Relaxed structures: Pnma NiGe(101) on Ibam Ba2ZnBi2(110)

2 cells of NiGe(101) on 1 of Ba2ZnBi2(110), with [010] along [001]; the film is strained by +3.5% and +2.8% in the plane and −1.9% along its normal. The learned potential PET-MAD placed the film on the substrate, for up to three pairs of terminations. DFT then relaxed up to 6 Å on each side of the interface, with the rest of the substrate held and the rest of the film rigid, and the same atoms of each slab alone.

The interface (16 Ba, 16 Bi, 24 Ge, 24 Ni and 8 Zn atoms), relaxed in r2SCAN+rVV10:
88
Lattice="7.094 0 0 -3.547 8.0675 0 0 0 50.4" pbc="T T F"
Ba 3.542 1.131 7.003
Bi -0.003 1.103 7.465
Ba -0.001 4.511 8.624
Bi 3.542 3.931 8.92
Zn 1.706 1.845 9.618
Zn 5.381 1.844 9.617
Bi -0.003 7.771 10.207
Ba 3.545 7.163 10.553
Bi -0.003 2.594 11.717
Ba 3.547 2.62 12.382
Ba 0 5.844 13.316
Bi 3.547 5.857 14.008
Ba 0 1.25 15.08
Bi 3.547 0.684 15.478
Zn -1.774 6.613 16.105
Zn 1.774 6.613 16.105
Bi 0 4.474 16.733
Ba 3.547 3.907 17.131
Bi 3.547 7.368 18.202
Ba 0 7.381 18.894
Ba 0 2.538 19.829
Bi 3.547 2.55 20.521
Ba 3.547 6.011 21.592
Bi 0 5.445 21.991
Zn 1.774 3.306 22.618
Zn 5.321 3.306 22.618
Bi 0 1.168 23.245
Ba 3.547 0.601 23.644
Bi 3.547 4.062 24.715
Ba 0 4.075 25.407
Ba 3.547 7.299 26.341
Bi 0.004 7.274 27.12
Ba 3.552 2.713 28.231
Bi 0.005 2.139 28.324
Zn -1.819 7.963 29.136
Zn 1.832 7.965 29.136
Bi 3.553 5.914 30.088
Ba 0.002 5.268 30.353
Bi 3.558 0.788 31.357
Ba 0.01 1.101 31.618
Ge 1.957 3.614 32.858
Ge 5.152 3.618 32.859
Ni 3.547 5.457 32.901
Ge -1.572 6.81 33.385
Ge 1.593 6.819 33.395
Ni 0.015 4.981 33.571
Ni 2.093 1.108 33.686
Ni 5.013 1.116 33.679
Ni 3.566 7.237 34.876
Ge 0.006 1.49 35.01
Ni 1.632 3.231 35.145
Ni 5.478 3.23 35.144
Ni 0.005 7.309 35.12
Ge 3.555 1.723 35.318
Ge 3.559 4.779 35.33
Ge 0.008 4.894 35.859
Ge -1.809 6.967 36.576
Ge 1.833 6.971 36.572
Ni 0.011 0.469 37.333
Ge 1.756 2.179 37.31
Ge 5.363 2.176 37.307
Ni -1.833 4.582 37.331
Ni 1.863 4.586 37.321
Ni 3.558 0.508 37.362
Ni 0.01 2.715 38.824
Ni 3.557 2.715 38.824
Ge 0.009 5.105 38.917
Ge 3.556 5.105 38.917
Ni -1.764 6.769 38.908
Ni 1.783 6.769 38.908
Ge 0.006 0.269 39.636
Ge 3.554 0.269 39.636
Ge 1.783 2.463 40.42
Ge 5.33 2.463 40.42
Ni 0.008 4.025 41.08
Ni 3.555 4.025 41.08
Ni 1.779 0.05 41.245
Ni 5.326 0.05 41.245
Ge -1.766 5.71 41.154
Ge 1.781 5.71 41.154
Ni 0.008 6.411 42.475
Ni 3.555 6.411 42.475
Ge 0.007 0.744 42.744
Ge 3.554 0.744 42.744
Ni 1.782 2.436 42.694
Ni 5.329 2.436 42.694
Ge 0.003 4.105 43.394
Ge 3.55 4.105 43.394

The slab of Ibam Ba2ZnBi2(110) alone (16 Ba, 16 Bi and 8 Zn atoms), relaxed in r2SCAN+rVV10:
40
Lattice="7.094 0 0 -3.547 8.0675 0 0 0 38.4" pbc="T T F"
Ba 3.542 1.131 6.84
Bi -0.003 1.103 7.302
Ba -0.001 4.511 8.462
Bi 3.542 3.931 8.757
Zn 1.706 1.845 9.455
Zn 5.381 1.844 9.454
Bi -0.003 7.771 10.044
Ba 3.545 7.163 10.39
Bi -0.003 2.594 11.554
Ba 3.547 2.62 12.219
Ba 0 5.844 13.153
Bi 3.547 5.857 13.845
Ba 0 1.25 14.917
Bi 3.547 0.684 15.315
Zn -1.774 6.613 15.942
Zn 1.774 6.613 15.942
Bi 0 4.474 16.57
Ba 3.547 3.907 16.968
Bi 3.547 7.368 18.039
Ba 0 7.381 18.731
Ba 0 2.538 19.666
Bi 3.547 2.55 20.358
Ba 3.547 6.011 21.429
Bi 0 5.445 21.828
Zn 1.774 3.306 22.455
Zn 5.321 3.306 22.455
Bi 0 1.168 23.082
Ba 3.547 0.601 23.481
Bi 3.547 4.062 24.552
Ba 0 4.075 25.244
Ba 3.547 7.299 26.178
Bi 0.002 7.33 26.827
Ba 3.549 2.754 28.026
Bi 0.001 2.167 28.359
Zn 1.823 0.012 28.937
Zn 5.277 0.012 28.937
Bi 3.552 5.976 29.606
Ba 0.002 5.421 29.9
Bi 3.554 0.727 31.072
Ba 0.004 0.702 31.559

The strained slab of Pnma NiGe(101) alone (24 Ge and 24 Ni atoms), relaxed in r2SCAN+rVV10:
48
Lattice="7.094 0 0 -3.547 8.0675 0 0 0 24" pbc="T T F"
Ge 5.328 2.965 6.735
Ge 1.787 3.555 6.738
Ge 1.794 6.304 7.301
Ni -0.256 4.769 7.417
Ni 3.837 4.772 7.418
Ge -1.756 6.614 7.382
Ni 5.343 0.714 7.634
Ni 1.799 0.853 7.697
Ni 0.087 7.154 8.866
Ni 3.502 7.151 8.87
Ge -0.005 1.476 8.979
Ge 3.596 1.476 8.98
Ni 1.795 3.11 9.05
Ni 5.341 3.162 9.075
Ge 0.033 4.745 9.679
Ge 3.565 4.742 9.68
Ge -1.748 6.891 10.44
Ge 1.796 6.878 10.49
Ni 0.026 0.397 11.227
Ni 3.576 0.399 11.227
Ge 1.798 2.054 11.204
Ge 5.346 2.075 11.195
Ni 1.801 4.448 11.276
Ni -1.745 4.479 11.287
Ni 0.018 2.632 12.725
Ni 3.565 2.632 12.725
Ge 0.017 5.022 12.818
Ge 3.564 5.022 12.818
Ni -1.756 6.686 12.808
Ni 1.791 6.686 12.808
Ge 0.014 0.187 13.536
Ge 3.561 0.187 13.536
Ge 1.79 2.38 14.321
Ge 5.337 2.38 14.321
Ni 0.016 3.942 14.981
Ni 3.563 3.942 14.981
Ge -1.758 5.627 15.054
Ge 1.789 5.627 15.054
Ni -1.76 8.034 15.145
Ni 1.787 8.034 15.145
Ni 0.016 6.328 16.375
Ni 3.563 6.328 16.375
Ge 0.015 0.661 16.645
Ge 3.562 0.661 16.645
Ni 1.79 2.353 16.594
Ni 5.337 2.353 16.594
Ge 0.01 4.022 17.295
Ge 3.557 4.022 17.295

The interface (16 Ba, 16 Bi, 24 Ge, 24 Ni and 8 Zn atoms), relaxed in r2SCAN+rVV10:
88
Lattice="7.094 0 0 -3.547 8.0675 0 0 0 50.4" pbc="T T F"
Ba 3.542 1.131 7.101
Bi -0.003 1.103 7.564
Ba -0.001 4.511 8.723
Bi 3.542 3.931 9.018
Zn 1.706 1.845 9.716
Zn 5.381 1.844 9.715
Bi -0.003 7.771 10.305
Ba 3.545 7.163 10.651
Bi -0.003 2.594 11.815
Ba 3.547 2.62 12.48
Ba 0 5.844 13.414
Bi 3.547 5.857 14.107
Ba 0 1.25 15.178
Bi 3.547 0.684 15.576
Zn -1.774 6.613 16.203
Zn 1.774 6.613 16.203
Bi 0 4.474 16.831
Ba 3.547 3.907 17.229
Bi 3.547 7.368 18.3
Ba 0 7.381 18.993
Ba 0 2.538 19.927
Bi 3.547 2.55 20.619
Ba 3.547 6.011 21.691
Bi 0 5.445 22.089
Zn 1.774 3.306 22.716
Zn 5.321 3.306 22.716
Bi 0 1.168 23.343
Ba 3.547 0.601 23.742
Bi 3.547 4.062 24.813
Ba 0 4.075 25.505
Ba 3.547 7.299 26.44
Bi 0.002 7.277 27.24
Bi -0.004 2.153 28.372
Ba 3.546 2.712 28.382
Zn -1.819 7.964 29.273
Zn 1.825 7.967 29.275
Ba -0.007 5.274 30.418
Bi 3.546 5.961 30.41
Bi 3.562 0.724 31.619
Ba 0.015 1.185 31.604
Ge -1.762 4.535 33.302
Ge 1.786 4.544 33.291
Ni 3.569 6.24 33.284
Ni 0.016 6.279 33.42
Ni 2.011 2.207 33.451
Ni 5.117 2.192 33.458
Ge -1.734 7.806 34.041
Ge 1.769 7.802 34.038
Ge 0.017 1.976 34.796
Ge 3.559 1.898 35.06
Ge 3.564 5.164 35.431
Ge 0.015 5.175 35.5
Ni 1.77 3.532 35.62
Ni 5.353 3.528 35.624
Ni 3.562 7.525 35.647
Ni 0.014 7.556 35.717
Ni 0.014 1.768 37.131
Ni -1.762 5.758 37.09
Ni 1.795 5.758 37.09
Ge 1.752 0.069 37.214
Ge 5.372 0.069 37.213
Ni 3.562 1.726 37.283
Ge 1.782 3.344 37.913
Ge 5.341 3.345 37.916
Ge 0.015 5.506 38.688
Ge 3.563 5.506 38.688
Ge 0.013 0.682 39.422
Ge 3.56 0.682 39.422
Ni -1.759 7.069 39.401
Ni 1.788 7.069 39.401
Ni 0.013 3.057 39.479
Ni 3.56 3.057 39.479
Ni 1.787 1.205 40.947
Ni 5.334 1.205 40.947
Ge 1.787 3.622 41.047
Ge 5.334 3.622 41.047
Ni 0.013 5.253 40.968
Ni 3.56 5.253 40.968
Ge -1.759 6.877 41.713
Ge 1.788 6.877 41.713
Ge 0.016 0.942 42.702
Ge 3.563 0.942 42.702
Ni 1.786 2.605 43.11
Ni 5.333 2.605 43.11
Ni 0.015 6.628 43.13
Ni 3.562 6.628 43.13
Ge 0.011 4.234 43.26
Ge 3.559 4.234 43.26

The strained slab of Pnma NiGe(101) alone (24 Ge and 24 Ni atoms), relaxed in r2SCAN+rVV10:
48
Lattice="7.094 0 0 -3.547 8.0675 0 0 0 23.04" pbc="T T F"
Ge -1.752 4.44 6.61
Ge 1.795 4.495 6.615
Ni 1.789 2.107 6.699
Ni 5.334 2.065 6.699
Ni -0.03 6.083 6.732
Ni 3.605 6.082 6.732
Ge 1.786 7.718 7.149
Ge -1.761 7.768 7.152
Ge 0.016 1.801 8.089
Ge 3.559 1.802 8.091
Ge 0.02 5.064 8.803
Ge 3.568 5.062 8.802
Ni 1.794 3.436 8.884
Ni 5.343 3.424 8.887
Ni 0.018 7.473 8.885
Ni 3.563 7.471 8.884
Ni -1.757 5.694 10.346
Ni 1.791 5.697 10.345
Ge 1.793 0.015 10.428
Ge 5.341 0.016 10.429
Ni 0.02 1.693 10.407
Ni 3.565 1.692 10.408
Ge 1.79 3.247 11.157
Ge 5.337 3.245 11.159
Ge 0.018 5.444 11.915
Ge 3.565 5.444 11.915
Ge 0.015 0.621 12.649
Ge 3.562 0.621 12.649
Ni -1.757 7.008 12.629
Ni 1.79 7.008 12.629
Ni 0.015 2.996 12.706
Ni 3.562 2.996 12.706
Ni 1.789 1.143 14.174
Ni 5.336 1.143 14.174
Ni 0.015 5.191 14.195
Ni 3.562 5.191 14.195
Ge 1.789 3.561 14.274
Ge 5.336 3.561 14.274
Ge -1.757 6.816 14.941
Ge 1.79 6.816 14.941
Ge 0.018 0.881 15.929
Ge 3.565 0.881 15.929
Ni 1.788 2.543 16.338
Ni 5.335 2.543 16.338
Ni 0.017 6.567 16.358
Ni 3.564 6.567 16.358
Ge 0.014 4.173 16.488
Ge 3.561 4.173 16.488
